Relaxed structures from a DFT study of an adatom of O on free-standing monolayer PdSe2 (pentagonal)

They can include metastable forms and reference structures, such as a clean host or a free molecule. Learned potentials proposed many of the starting structures, and made any amorphous part.

A slab (OPd24Se48, charge -1, net moment 1 μB), relaxed in r2SCAN+rVV10:
73
Lattice="16.9274 11.692 0 -16.9274 11.692 0 0 0 18" pbc="T T F"
Se -6.843 7.258 7.619
Se 8.421 10.141 7.6
Se 10.062 13.081 7.573
Se 8.453 16.014 7.574
Se -2.79 4.318 7.736
Se 10.07 7.206 7.716
Se 2.779 10.148 7.746
Se -8.474 10.182 7.715
Se 4.375 13.08 7.67
Se 4.388 7.215 7.78
Se -1.191 7.251 7.783
Se -2.803 10.189 7.787
Se 14.148 10.152 7.773
Se -6.865 13.094 7.78
Se -8.482 15.997 7.804
Se 2.752 16.005 7.772
Se 4.371 18.948 7.791
Se -1.157 1.383 7.89
Se 2.78 4.28 7.903
Se -1.201 13.12 7.885
Se -12.595 13.046 7.96
Se -2.759 16.039 7.983
Se -14.232 10.097 8.099
Se -1.141 18.976 8.082
Pd 7.835 12.383 8.331
Pd 10.658 15.312 8.348
Pd -9.055 6.547 8.377
Pd 10.633 9.469 8.405
Pd 5.018 15.306 8.406
Pd -3.425 6.546 8.469
Pd 7.845 6.551 8.495
Pd -6.258 9.471 8.455
Pd 5.012 9.464 8.464
Pd -9.087 12.381 8.539
Pd 2.201 12.381 8.541
Pd 13.49 12.387 8.461
Pd -0.624 3.635 8.616
Pd 5.009 3.601 8.623
Pd 2.192 6.538 8.598
Pd -11.893 9.46 8.572
Pd -0.607 9.478 8.571
Pd -3.43 12.396 8.58
Pd -6.263 15.314 8.562
Pd -0.563 15.317 8.735
Pd -3.417 18.259 8.669
Pd -14.789 12.365 8.825
Pd 2.257 18.208 8.756
Pd -0.809 21.224 8.969
Se -5.668 5.842 9.137
Se 11.241 11.714 9.132
Se 7.254 14.613 9.094
Se -4.084 2.923 9.179
Se -9.654 8.747 9.207
Se -4.054 8.766 9.238
Se 7.245 8.801 9.187
Se 5.643 11.706 9.153
Se 5.684 17.514 9.176
Se 5.644 5.854 9.291
Se 1.614 8.782 9.322
Se -5.659 11.682 9.28
Se -9.689 14.603 9.332
Se -5.675 17.559 9.299
Se -4.105 20.522 9.255
Se -0.033 5.876 9.355
Se -11.268 11.672 9.381
Se 0.007 11.69 9.363
Se -4.073 14.604 9.372
Se 1.683 14.604 9.381
Se 1.562 2.951 9.472
Se -0.121 0.085 9.6
Se 0.04 17.537 9.579
Se 2.182 20.285 9.968
O 0.595 20.709 10.427

A slab (OPd24Se48, charge -1, net moment 1 μB), relaxed in HSE06:
73
Lattice="17.0428 11.6918 0 -17.0428 11.6918 0 0 0 17" pbc="T T F"
Se 8.487 10.159 7.064
Se 10.116 13.092 7.095
Se 8.507 16.016 7.137
Se -2.834 4.319 7.206
Se -6.917 7.25 7.173
Se -1.233 7.246 7.233
Se 4.416 7.218 7.195
Se 10.126 7.212 7.157
Se -8.529 10.166 7.244
Se 2.813 10.16 7.196
Se 14.203 10.171 7.198
Se -6.923 13.081 7.239
Se 4.404 13.098 7.195
Se -8.528 15.991 7.215
Se -1.188 1.381 7.346
Se 2.816 4.277 7.313
Se -2.829 10.185 7.264
Se -1.233 13.108 7.346
Se 2.799 16.006 7.329
Se -12.666 13.04 7.404
Se -2.769 16.04 7.45
Se 4.402 18.943 7.416
Se -1.167 18.948 7.542
Se -14.298 10.068 7.668
Pd 10.7 9.469 7.845
Pd 7.891 12.389 7.825
Pd -9.125 6.542 7.935
Pd -3.461 6.548 7.936
Pd 7.896 6.544 7.895
Pd -6.302 9.471 7.95
Pd 5.046 9.462 7.886
Pd 13.566 12.397 7.917
Pd 10.727 15.318 7.865
Pd -0.642 3.643 8.017
Pd 5.048 3.605 8.023
Pd 2.212 6.538 7.982
Pd -0.618 9.471 7.993
Pd -9.141 12.391 7.998
Pd -3.464 12.397 8.032
Pd 2.217 12.382 8.003
Pd -6.31 15.314 7.976
Pd 5.06 15.309 7.956
Pd -11.963 9.463 8.127
Pd -3.449 18.261 8.095
Pd -0.573 15.302 8.197
Pd -14.865 12.378 8.264
Pd 2.263 18.2 8.306
Pd -0.845 21.235 8.412
Se -4.113 2.937 8.644
Se -5.689 5.845 8.633
Se 7.281 8.792 8.58
Se 5.69 11.692 8.603
Se 11.327 11.706 8.584
Se 7.3 14.607 8.613
Se -0.013 5.879 8.734
Se 5.686 5.862 8.667
Se -9.715 8.76 8.735
Se -4.088 8.771 8.691
Se 1.611 8.776 8.697
Se -5.696 11.695 8.719
Se -9.758 14.629 8.72
Se 5.74 17.508 8.743
Se -5.713 17.561 8.694
Se -4.143 20.528 8.651
Se 1.552 2.956 8.831
Se -11.329 11.702 8.826
Se 0.008 11.683 8.77
Se -4.12 14.615 8.787
Se 1.665 14.591 8.848
Se -0.085 0.121 9.016
Se 0.009 17.521 9.022
Se 2.156 20.284 9.515
O 0.587 20.709 9.936

A slab (OPd24Se48, charge -1, net moment 1 μB), relaxed in HSE06:
73
Lattice="17.0428 11.6918 0 -17.0428 11.6918 0 0 0 17" pbc="T T F"
Se -2.79 4.362 6.96
Se 4.446 7.239 7.049
Se -1.222 7.254 7.016
Se -2.841 10.171 7.045
Se 2.843 10.172 7.042
Se 8.469 16.029 7.043
Se -1.261 1.429 7.059
Se 2.836 4.311 7.07
Se -6.919 7.233 7.087
Se 10.122 7.234 7.092
Se 14.212 10.102 7.088
Se -14.208 10.157 7.082
Se -8.53 10.161 7.09
Se 8.539 10.171 7.112
Se -12.601 13.09 7.068
Se -6.924 13.081 7.072
Se -1.24 13.09 7.067
Se 4.439 13.09 7.064
Se -8.521 16.007 7.082
Se -2.842 16 7.086
Se 2.825 16.018 7.058
Se -1.254 18.923 7.113
Se 4.433 18.939 7.083
Se 10.145 13.057 7.152
Pd -3.443 6.57 7.748
Pd -0.603 3.645 7.786
Pd 5.059 3.628 7.806
Pd 7.896 6.545 7.814
Pd -9.159 6.557 7.813
Pd 2.222 6.553 7.782
Pd -11.985 9.477 7.822
Pd -6.304 9.471 7.803
Pd -0.617 9.479 7.773
Pd 5.057 9.473 7.789
Pd -14.824 12.396 7.796
Pd -9.143 12.396 7.815
Pd -3.459 12.393 7.799
Pd 2.218 12.398 7.792
Pd 7.894 12.405 7.837
Pd -6.304 15.31 7.818
Pd -0.62 15.313 7.817
Pd 5.043 15.323 7.803
Pd 10.712 15.348 7.833
Pd -3.471 18.218 7.85
Pd 2.217 18.244 7.823
Pd -0.611 21.145 7.826
Pd 10.749 9.455 7.862
Pd 13.594 12.347 7.913
Se -0.008 0.024 8.507
Se -4.121 2.941 8.501
Se 1.596 2.933 8.548
Se -0.002 5.885 8.521
Se 5.671 5.862 8.538
Se -4.076 8.78 8.514
Se 1.598 8.782 8.507
Se 7.268 8.776 8.546
Se -11.365 11.71 8.547
Se -5.676 11.699 8.538
Se 0.002 11.704 8.534
Se 5.667 11.702 8.542
Se 1.603 14.625 8.538
Se 7.262 14.646 8.533
Se -5.644 5.879 8.56
Se -9.768 8.787 8.571
Se -9.766 14.627 8.551
Se -4.083 14.615 8.552
Se -5.696 17.536 8.569
Se 0.005 17.538 8.572
Se 5.669 17.553 8.554
Se -4.069 20.446 8.583
Se 1.613 20.474 8.577
Se 11.324 11.674 8.668
O -3.805 3.401 10.04

A slab (OPd24Se48, charge -2), relaxed in r2SCAN+rVV10:
73
Lattice="16.9274 11.692 0 -16.9274 11.692 0 0 0 18" pbc="T T F"
Se -1.292 1.42 7.008
Se -2.874 4.334 6.998
Se -1.22 7.26 7.046
Se -6.906 7.259 7.136
Se -2.846 10.2 7.104
Se 4.407 7.215 7.223
Se -8.522 10.17 7.216
Se 2.811 10.157 7.188
Se 8.479 10.166 7.241
Se -6.891 13.114 7.199
Se -1.217 13.12 7.217
Se 10.071 13.065 7.23
Se 8.416 16.01 7.175
Se 2.753 4.252 7.304
Se 10.076 7.252 7.266
Se -12.591 13.064 7.332
Se 4.411 13.093 7.253
Se -8.484 16.018 7.254
Se 2.795 16.015 7.347
Se -2.788 16.061 7.338
Se 4.357 18.947 7.428
Se 14.353 10.259 7.479
Se -1.167 18.969 7.531
Se -14.21 10.089 7.612
Pd -0.695 3.641 7.813
Pd -3.444 6.564 7.787
Pd 2.175 6.526 7.948
Pd -6.278 9.484 7.894
Pd -0.641 9.476 7.861
Pd -3.442 12.407 7.925
Pd 10.652 15.326 7.887
Pd 4.989 3.605 8.045
Pd -9.087 6.545 7.975
Pd 7.844 6.552 8.002
Pd 5.017 9.455 7.965
Pd 10.703 9.489 8.006
Pd -9.096 12.398 7.991
Pd 2.199 12.372 7.99
Pd 7.849 12.389 7.985
Pd 13.502 12.452 7.993
Pd -6.264 15.328 7.998
Pd 5.027 15.305 8.041
Pd -0.602 15.3 8.103
Pd -3.419 18.264 8.117
Pd -11.913 9.466 8.166
Pd -14.788 12.342 8.272
Pd 2.198 18.199 8.263
Pd -0.518 21.155 8.521
Se -4.031 3.01 8.61
Se -5.63 5.86 8.595
Se -0.074 5.854 8.608
Se -4.049 8.786 8.602
Se 1.55 8.756 8.657
Se 7.232 8.778 8.739
Se -5.656 11.696 8.668
Se -0.031 11.672 8.699
Se 5.633 11.679 8.738
Se 7.263 14.619 8.737
Se 1.405 2.908 8.778
Se 5.62 5.849 8.754
Se -9.652 8.77 8.785
Se -11.295 11.72 8.816
Se 11.309 11.717 8.778
Se -9.705 14.619 8.764
Se -4.058 14.61 8.755
Se 1.61 14.57 8.829
Se 5.667 17.519 8.825
Se -5.66 17.552 8.791
Se -4.014 20.52 8.807
Se -0.022 17.481 8.996
Se 1.676 20.365 9.223
Se -16.78 11.598 9.549
O -16.054 11.172 11.002

A slab (OPd24Se48, charge -2), relaxed in r2SCAN+rVV10:
73
Lattice="16.9274 11.692 0 -16.9274 11.692 0 0 0 18" pbc="T T F"
Se -1.452 1.466 7.424
Se -2.911 4.333 7.587
Se -1.217 7.258 7.665
Se -2.84 10.207 7.722
Se -6.912 7.256 7.786
Se -8.522 10.177 7.844
Se -6.895 13.134 7.845
Se 2.82 10.146 7.922
Se -1.201 13.128 7.863
Se -8.483 16.039 7.946
Se 8.411 15.996 7.889
Se 2.739 4.237 7.993
Se 4.402 7.214 7.968
Se 10.071 7.282 8.001
Se 8.484 10.173 8.035
Se -12.604 13.077 7.951
Se 4.426 13.079 7.998
Se 10.076 13.052 8.005
Se 2.808 15.999 8.033
Se -2.777 16.081 7.974
Se 4.383 18.921 8.076
Se -14.201 10.073 8.224
Se 14.392 10.312 8.176
Se -1.146 19.012 8.198
Pd -0.734 3.604 8.371
Pd -3.446 6.569 8.403
Pd -6.278 9.491 8.519
Pd -0.647 9.471 8.507
Pd -3.433 12.417 8.546
Pd 2.156 6.508 8.641
Pd -9.098 12.403 8.627
Pd 10.654 15.331 8.59
Pd 4.979 3.599 8.725
Pd -9.083 6.547 8.651
Pd 7.843 6.555 8.74
Pd 5.016 9.449 8.728
Pd 2.198 12.366 8.699
Pd 13.5 12.48 8.693
Pd -6.256 15.342 8.66
Pd -11.906 9.459 8.79
Pd 10.722 9.504 8.766
Pd 7.851 12.391 8.768
Pd -0.6 15.311 8.752
Pd 5.032 15.302 8.766
Pd -3.396 18.285 8.776
Pd -14.791 12.324 8.92
Pd 2.214 18.186 8.915
Se -0.107 5.811 9.217
Se -5.618 5.875 9.247
Se -4.047 8.796 9.219
Pd -0.495 21.195 9.209
Se -4.009 3.05 9.273
Se -5.646 11.701 9.288
Se 1.332 2.861 9.401
Se 1.519 8.735 9.351
Se -9.645 8.784 9.427
Se -11.306 11.72 9.426
Se -0.046 11.667 9.359
Se -9.706 14.612 9.428
Se -4.042 14.618 9.384
Se 5.616 5.828 9.477
Se 7.227 8.768 9.512
Se 5.629 11.675 9.507
Se 1.598 14.571 9.513
Se 7.265 14.633 9.482
Se 5.674 17.528 9.519
Se -5.627 17.556 9.467
Se -3.975 20.535 9.498
Se 11.34 11.728 9.558
Se -0.013 17.491 9.645
Se 1.713 20.361 9.862
Se -16.596 11.519 10.359
O -0.794 1.05 10.576

A slab (OPd24Se48, charge +1, net moment 1 μB), relaxed in HSE06:
73
Lattice="17.0428 11.6918 0 -17.0428 11.6918 0 0 0 17" pbc="T T F"
Se 10.118 13.084 7.13
Se -6.905 7.246 7.192
Se 10.121 7.207 7.231
Se 8.498 10.147 7.156
Se 4.409 13.088 7.22
Se 8.518 16.015 7.157
Se -2.821 4.309 7.273
Se -1.227 7.248 7.317
Se 4.412 7.218 7.285
Se 14.245 10.143 7.317
Se -8.522 10.18 7.276
Se -2.829 10.182 7.31
Se 2.808 10.155 7.268
Se -6.924 13.081 7.301
Se -8.539 15.988 7.301
Se 2.794 16.005 7.299
Se -1.199 1.385 7.43
Se 2.804 4.279 7.399
Se -1.23 13.126 7.408
Se 4.439 18.93 7.388
Se -12.691 13.045 7.493
Se -2.813 16.03 7.458
Se -1.208 18.983 7.643
Se -14.284 10.088 7.664
Pd -9.118 6.539 7.945
Pd 10.714 9.466 7.919
Pd 7.896 12.386 7.873
Pd 10.731 15.313 7.901
Pd -3.463 6.544 7.988
Pd 7.891 6.54 7.978
Pd -6.297 9.47 7.981
Pd 5.044 9.465 7.965
Pd 2.218 12.389 8.039
Pd 13.571 12.388 7.991
Pd -6.313 15.314 8.05
Pd 5.056 15.308 7.957
Pd -0.634 3.638 8.113
Pd 5.034 3.605 8.118
Pd 2.205 6.54 8.079
Pd -11.955 9.46 8.12
Pd -0.619 9.479 8.059
Pd -9.145 12.394 8.055
Pd -3.462 12.403 8.08
Pd -0.599 15.336 8.203
Pd -3.472 18.248 8.162
Pd -14.885 12.355 8.333
Pd 2.284 18.204 8.27
Pd -0.812 21.227 8.506
Se 11.316 11.708 8.638
Se 7.295 14.612 8.619
Se -4.113 2.925 8.694
Se -5.699 5.846 8.674
Se -9.714 8.756 8.736
Se -4.086 8.768 8.735
Se 7.281 8.787 8.658
Se 5.687 11.706 8.654
Se 5.741 17.505 8.748
Se -0.024 5.878 8.822
Se 5.679 5.864 8.757
Se 1.608 8.789 8.786
Se -5.694 11.688 8.771
Se 0.012 11.695 8.819
Se -9.762 14.622 8.795
Se -4.11 14.616 8.842
Se 1.647 14.619 8.834
Se -5.73 17.558 8.78
Se -4.138 20.507 8.759
Se 1.567 2.956 8.928
Se -11.333 11.683 8.872
Se 0.037 17.539 9.04
Se -0.129 0.101 9.091
Se 2.197 20.293 9.457
O 0.61 20.73 9.87

A slab (OPd24Se48), relaxed in HSE06:
73
Lattice="17.0428 11.6918 0 -17.0428 11.6918 0 0 0 17" pbc="T T F"
Se -2.803 4.353 7.009
Se -1.221 1.385 7.112
Se 2.84 4.314 7.136
Se -6.933 7.246 7.148
Se 4.438 7.24 7.125
Se 10.12 7.233 7.123
Se -1.237 7.258 7.092
Se 14.206 10.139 7.123
Se -2.844 10.174 7.131
Se 2.835 10.167 7.12
Se 8.515 10.158 7.093
Se -1.244 13.09 7.147
Se 4.431 13.094 7.117
Se 10.12 13.094 7.081
Se -8.527 16.002 7.149
Se 2.828 16.017 7.149
Se 8.485 16.028 7.114
Se -14.203 10.166 7.171
Se -8.529 10.166 7.177
Se -12.603 13.086 7.168
Se -6.927 13.082 7.167
Se -2.845 16.005 7.154
Se -1.239 18.924 7.154
Se 4.434 18.94 7.166
Pd -0.62 3.631 7.831
Pd -3.46 6.553 7.807
Pd 5.058 9.476 7.849
Pd 10.734 9.472 7.842
Pd 7.9 12.395 7.826
Pd 13.599 12.376 7.848
Pd 10.714 15.341 7.833
Pd 5.058 3.63 7.891
Pd 7.898 6.55 7.864
Pd -9.154 6.556 7.894
Pd 2.215 6.552 7.855
Pd -11.985 9.476 7.913
Pd -6.302 9.472 7.889
Pd -0.622 9.479 7.86
Pd -14.827 12.399 7.896
Pd -9.147 12.398 7.912
Pd -3.463 12.398 7.889
Pd 2.217 12.397 7.868
Pd -6.306 15.316 7.891
Pd -0.624 15.318 7.892
Pd 5.05 15.32 7.871
Pd -3.466 18.238 7.881
Pd 2.214 18.245 7.9
Pd -0.621 21.159 7.885
Se -4.121 2.921 8.441
Se -0.008 0.015 8.616
Se 1.586 2.946 8.612
Se -5.67 5.862 8.601
Se -0.013 5.864 8.571
Se 5.677 5.868 8.609
Se -4.073 8.769 8.592
Se 1.597 8.782 8.593
Se 7.28 8.788 8.582
Se -5.679 11.7 8.634
Se 0 11.705 8.614
Se 5.685 11.708 8.576
Se 11.356 11.707 8.564
Se -9.766 14.635 8.637
Se -4.086 14.628 8.632
Se 1.598 14.624 8.621
Se 7.273 14.621 8.584
Se -0.005 17.548 8.637
Se 5.67 17.547 8.63
Se -5.689 17.553 8.613
Se -4.093 20.471 8.602
Se 1.594 20.476 8.64
Se -9.765 8.782 8.652
Se -11.367 11.708 8.651
O -3.772 3.29 9.991

A slab (OPd24Se48, charge -1, net moment 1 μB), relaxed in HSE06:
73
Lattice="17.0428 11.6918 0 -17.0428 11.6918 0 0 0 17" pbc="T T F"
Se -2.806 4.349 6.961
Se -1.236 7.244 7.047
Se -1.28 1.41 7.069
Se 2.821 4.3 7.126
Se -6.942 7.218 7.102
Se 4.43 7.226 7.138
Se -14.229 10.142 7.105
Se 14.187 10.078 7.121
Se -8.551 10.15 7.119
Se -2.856 10.158 7.089
Se 2.825 10.152 7.13
Se -12.619 13.078 7.113
Se -6.944 13.071 7.133
Se -1.258 13.073 7.133
Se 4.418 13.066 7.139
Se 2.802 15.995 7.115
Se 8.441 16.008 7.07
Se 4.41 18.919 7.114
Se 10.097 7.214 7.178
Se 8.512 10.148 7.196
Se 10.117 13.033 7.187
Se -8.542 15.995 7.163
Se -2.864 15.981 7.153
Se -1.279 18.9 7.16
Pd -0.627 3.627 7.801
Pd -9.18 6.54 7.835
Pd 2.2 6.536 7.848
Pd -3.462 6.554 7.759
Pd -12.007 9.459 7.847
Pd -6.326 9.453 7.83
Pd -0.637 9.463 7.829
Pd -14.846 12.379 7.824
Pd 10.69 15.33 7.845
Pd 5.038 3.611 7.873
Pd 7.873 6.528 7.906
Pd 10.729 9.438 7.93
Pd 5.038 9.457 7.885
Pd 13.575 12.332 7.929
Pd -9.165 12.378 7.865
Pd -3.48 12.375 7.856
Pd 2.197 12.379 7.87
Pd 7.873 12.389 7.901
Pd -6.324 15.294 7.893
Pd -0.64 15.296 7.883
Pd 5.022 15.305 7.858
Pd -3.492 18.2 7.912
Pd 2.196 18.226 7.864
Pd -0.633 21.126 7.853
Se -4.139 2.928 8.503
Se -4.099 8.757 8.54
Se 17.01 11.699 8.524
Se 1.565 2.912 8.581
Se 5.648 5.84 8.626
Se -5.663 5.861 8.566
Se -0.032 5.862 8.554
Se -9.788 8.769 8.593
Se 1.57 8.76 8.584
Se 7.249 8.758 8.643
Se -11.389 11.687 8.586
Se -5.698 11.674 8.586
Se -0.023 11.685 8.602
Se 5.65 11.691 8.625
Se -9.789 14.603 8.619
Se -4.103 14.594 8.619
Se 1.583 14.611 8.605
Se 7.247 14.637 8.582
Se -5.712 17.518 8.649
Se -0.013 17.525 8.624
Se 5.651 17.541 8.588
Se -4.083 20.434 8.636
Se 1.593 20.462 8.603
Se 11.311 11.665 8.707
O -3.817 3.391 10.039

A slab (OPd24Se48, charge -2), relaxed in HSE06:
73
Lattice="17.0428 11.6918 0 -17.0428 11.6918 0 0 0 17" pbc="T T F"
Se -2.731 4.371 6.518
Se -1.185 7.272 6.53
Se -2.84 10.19 6.585
Se 2.884 10.195 6.643
Se -1.22 13.133 6.617
Se 4.486 7.253 6.68
Se -8.502 10.151 6.74
Se -6.912 13.09 6.698
Se 4.491 13.106 6.71
Se -2.838 16.054 6.71
Se 2.87 16.053 6.69
Se 2.841 4.305 6.759
Se -6.849 7.184 6.833
Se 10.139 7.26 6.83
Se -14.205 10.193 6.767
Se -12.616 13.105 6.758
Se -8.506 16.027 6.754
Se 8.6 16.008 6.83
Se -1.274 19.001 6.825
Se 4.46 18.957 6.753
Se 8.586 10.196 6.926
Se -1.482 1.521 7.001
Se 14.166 10.223 7.015
Se 10.206 13.024 7.113
Pd -3.367 6.58 7.319
Pd -0.605 9.504 7.292
Pd 2.249 6.574 7.385
Pd -6.266 9.463 7.45
Pd -3.43 12.415 7.356
Pd 2.246 12.425 7.373
Pd -0.609 15.349 7.399
Pd 5.07 3.637 7.479
Pd -0.607 3.708 7.498
Pd -9.1 6.545 7.534
Pd 7.909 6.554 7.515
Pd -11.971 9.493 7.486
Pd 5.074 9.485 7.452
Pd -14.846 12.43 7.499
Pd -9.124 12.394 7.455
Pd -6.287 15.313 7.464
Pd 5.079 15.338 7.461
Pd 2.232 18.271 7.468
Pd 7.912 12.406 7.644
Pd -3.466 18.244 7.562
Pd -0.629 21.208 7.588
Pd 10.755 9.448 7.725
Pd 10.797 15.272 7.773
Pd 13.482 12.403 8.002
Se 0.007 5.96 8.096
Se -4.021 8.797 8.1
Se 1.59 8.803 8.063
Se -5.627 11.701 8.128
Se 0.017 11.733 8.072
Se 1.61 14.644 8.118
Se 5.673 5.874 8.199
Se -9.746 8.792 8.224
Se -11.344 11.72 8.207
Se 5.648 11.713 8.239
Se -9.749 14.623 8.202
Se -4.054 14.621 8.154
Se 0.018 17.559 8.198
Se 5.701 17.56 8.217
Se 1.617 20.496 8.241
Se -0.026 0.083 8.266
Se 1.595 2.962 8.271
Se -5.479 5.837 8.254
Se 7.256 8.771 8.275
Se 7.281 14.667 8.268
Se -5.684 17.519 8.266
Se -4.06 20.429 8.427
Se 11.284 11.612 8.672
Se 12.786 14.522 9.031
O 12.094 14.079 10.482

A slab (OPd24Se48, charge +1, net moment 1 μB), relaxed in rev-vdW-DF2:
73
Lattice="17.0348 11.7633 0 -17.0348 11.7633 0 0 0 18" pbc="T T F"
Se -2.863 10.225 7.536
Se -1.257 13.188 7.508
Se 2.834 16.111 7.535
Se -6.899 7.276 7.626
Se 2.846 10.202 7.626
Se 4.464 13.16 7.581
Se -2.873 16.149 7.626
Se 8.545 16.093 7.65
Se 4.432 19.078 7.621
Se -1.228 7.27 7.687
Se -8.549 10.25 7.652
Se -6.951 13.191 7.656
Se 10.094 7.289 7.81
Se 8.521 10.219 7.783
Se -14.272 10.263 7.844
Se 10.166 13.157 7.774
Se -8.583 16.125 7.833
Se -1.242 19.092 7.756
Se -2.774 4.281 7.918
Se 4.404 7.246 7.864
Se 14.231 10.278 7.974
Se -12.673 13.16 8.074
Se 2.709 4.293 8.185
Se -1.085 1.441 8.326
Pd -0.642 9.554 8.35
Pd -3.47 12.47 8.309
Pd 2.22 12.467 8.311
Pd -0.634 15.408 8.324
Pd 5.053 15.409 8.341
Pd -9.132 6.574 8.377
Pd -6.31 9.534 8.371
Pd 2.224 18.32 8.401
Pd -3.46 6.581 8.458
Pd -11.996 9.518 8.484
Pd 5.046 9.523 8.5
Pd -9.142 12.461 8.514
Pd 7.905 12.472 8.476
Pd -6.319 15.409 8.473
Pd 10.745 15.414 8.522
Pd -3.466 18.355 8.506
Pd 7.871 6.597 8.616
Pd 10.738 9.526 8.586
Pd 2.171 6.639 8.683
Pd -0.608 21.252 8.72
Pd 5.002 3.63 8.816
Pd 13.619 12.489 8.791
Pd -0.613 3.753 9.027
Se -4.073 8.849 9.112
Se -5.678 11.77 9.138
Se -0.031 11.805 9.057
Pd -14.736 12.244 9.11
Se -4.063 14.69 9.135
Se 1.606 14.704 9.065
Se 5.664 17.643 9.123
Se -5.699 5.921 9.23
Se -9.748 8.799 9.164
Se 1.572 8.935 9.238
Se 5.648 11.793 9.182
Se 7.266 14.724 9.169
Se 0.004 17.598 9.176
Se 7.262 8.857 9.331
Se -5.682 17.624 9.295
Se 1.652 20.496 9.345
Se 5.653 5.908 9.437
Se -11.301 11.692 9.39
Se 11.337 11.77 9.37
Se -9.745 14.679 9.373
Se -4.09 20.556 9.376
Se -4.108 2.983 9.451
Se -0.117 6.11 9.479
Se 0.02 23.359 9.759
Se 1.528 3.561 10.203
O 2.104 1.967 10.492

A slab (OPd24Se48), relaxed in rev-vdW-DF2:
73
Lattice="17.0348 11.7633 0 -17.0348 11.7633 0 0 0 18" pbc="T T F"
Se 8.485 10.208 7.601
Se 10.119 13.173 7.584
Se 8.509 16.118 7.598
Se -6.894 7.306 7.665
Se 10.122 7.258 7.697
Se -8.52 10.247 7.729
Se 4.401 13.163 7.681
Se -2.817 4.355 7.755
Se -1.218 7.302 7.817
Se 4.407 7.261 7.762
Se 2.795 10.219 7.76
Se 14.246 10.219 7.782
Se -2.829 10.258 7.822
Se -6.913 13.174 7.788
Se -8.536 16.086 7.764
Se 2.774 16.099 7.762
Se 4.424 19.05 7.805
Se -1.184 1.403 7.893
Se 2.794 4.313 7.878
Se -12.688 13.128 7.945
Se -1.225 13.211 7.909
Se -2.804 16.141 7.947
Se -14.303 10.158 8.096
Se -1.188 19.105 8.099
Pd -9.119 6.579 8.42
Pd 10.706 9.525 8.406
Pd 7.892 12.46 8.355
Pd 5.047 15.397 8.432
Pd 10.723 15.408 8.389
Pd -3.462 6.589 8.517
Pd 7.888 6.577 8.476
Pd -6.298 9.531 8.498
Pd 5.042 9.517 8.467
Pd -9.144 12.467 8.55
Pd 13.57 12.467 8.489
Pd 5.032 3.623 8.613
Pd -0.632 3.663 8.632
Pd 2.202 6.578 8.602
Pd -11.961 9.514 8.58
Pd -0.617 9.539 8.604
Pd -3.462 12.484 8.62
Pd 2.214 12.462 8.559
Pd -6.309 15.412 8.565
Pd -0.594 15.433 8.732
Pd 2.272 18.313 8.741
Pd -3.461 18.366 8.673
Pd -14.882 12.426 8.816
Pd -0.813 21.356 8.996
Se 7.292 14.697 9.133
Se -4.114 2.94 9.226
Se -5.708 5.872 9.207
Se 7.286 8.836 9.193
Se 5.686 11.767 9.18
Se 11.308 11.773 9.152
Se 5.722 17.607 9.237
Se 5.677 5.885 9.293
Se -9.716 8.801 9.251
Se -4.09 8.818 9.302
Se 1.617 8.83 9.35
Se -5.702 11.756 9.326
Se -9.755 14.702 9.333
Se -5.726 17.669 9.314
Se -4.14 20.637 9.289
Se -0.028 5.908 9.395
Se -11.338 11.735 9.382
Se 0.012 11.766 9.401
Se -4.107 14.711 9.401
Se 1.66 14.701 9.381
Se 1.57 2.959 9.467
Se -0.13 0.097 9.623
Se 0.043 17.649 9.593
Se 2.206 20.406 9.956
O 0.598 20.858 10.416

A slab (OPd24Se48, charge -1, net moment 1 μB), relaxed in rev-vdW-DF2:
73
Lattice="17.0348 11.7633 0 -17.0348 11.7633 0 0 0 18" pbc="T T F"
Se -2.765 4.413 7.396
Se -1.207 7.317 7.536
Se -1.264 1.436 7.562
Se 2.831 4.346 7.628
Se -6.923 7.289 7.62
Se 4.449 7.294 7.633
Se -14.206 10.228 7.639
Se -2.839 10.244 7.604
Se 2.834 10.243 7.642
Se 14.197 10.179 7.636
Se 10.14 13.149 7.642
Se -12.59 13.177 7.635
Se 2.813 16.121 7.646
Se 8.454 16.131 7.604
Se 10.123 7.282 7.67
Se -8.533 10.234 7.661
Se 8.522 10.226 7.672
Se -6.913 13.169 7.653
Se -1.229 13.179 7.651
Se 4.438 13.177 7.654
Se -8.526 16.111 7.663
Se -2.846 16.106 7.665
Se -1.243 19.038 7.666
Se 4.435 19.056 7.658
Pd -0.609 3.667 8.322
Pd -3.44 6.604 8.271
Pd 5.053 3.651 8.415
Pd -9.156 6.596 8.408
Pd 2.214 6.589 8.38
Pd 7.891 6.583 8.429
Pd -11.982 9.534 8.42
Pd -6.299 9.523 8.39
Pd -0.613 9.536 8.372
Pd 5.055 9.532 8.413
Pd 10.745 9.516 8.446
Pd 13.591 12.424 8.437
Pd -14.823 12.475 8.381
Pd -9.139 12.474 8.427
Pd -3.456 12.467 8.407
Pd 2.215 12.475 8.425
Pd 7.894 12.478 8.413
Pd -6.301 15.405 8.433
Pd -0.621 15.409 8.439
Pd 5.038 15.418 8.421
Pd 10.699 15.429 8.366
Pd -3.465 18.335 8.448
Pd 2.209 18.358 8.433
Pd -0.612 21.276 8.404
Se -4.099 2.953 9.034
Se -0.027 0.021 9.107
Se -5.638 5.889 9.117
Se -0.029 5.907 9.113
Se -4.062 8.809 9.117
Se 1.581 2.945 9.155
Se 5.66 5.891 9.186
Se -9.759 8.831 9.201
Se 1.596 8.819 9.161
Se 7.274 8.822 9.193
Se -11.37 11.773 9.182
Se -5.677 11.753 9.175
Se -0.009 11.765 9.186
Se 5.67 11.77 9.188
Se 11.339 11.764 9.219
Se -9.759 14.711 9.197
Se -4.075 14.697 9.196
Se 1.607 14.711 9.201
Se 7.271 14.723 9.16
Se -5.692 17.641 9.214
Se -0.007 17.646 9.217
Se 5.661 17.659 9.203
Se -4.06 20.576 9.205
Se 1.613 20.602 9.203
O -3.766 3.403 10.604
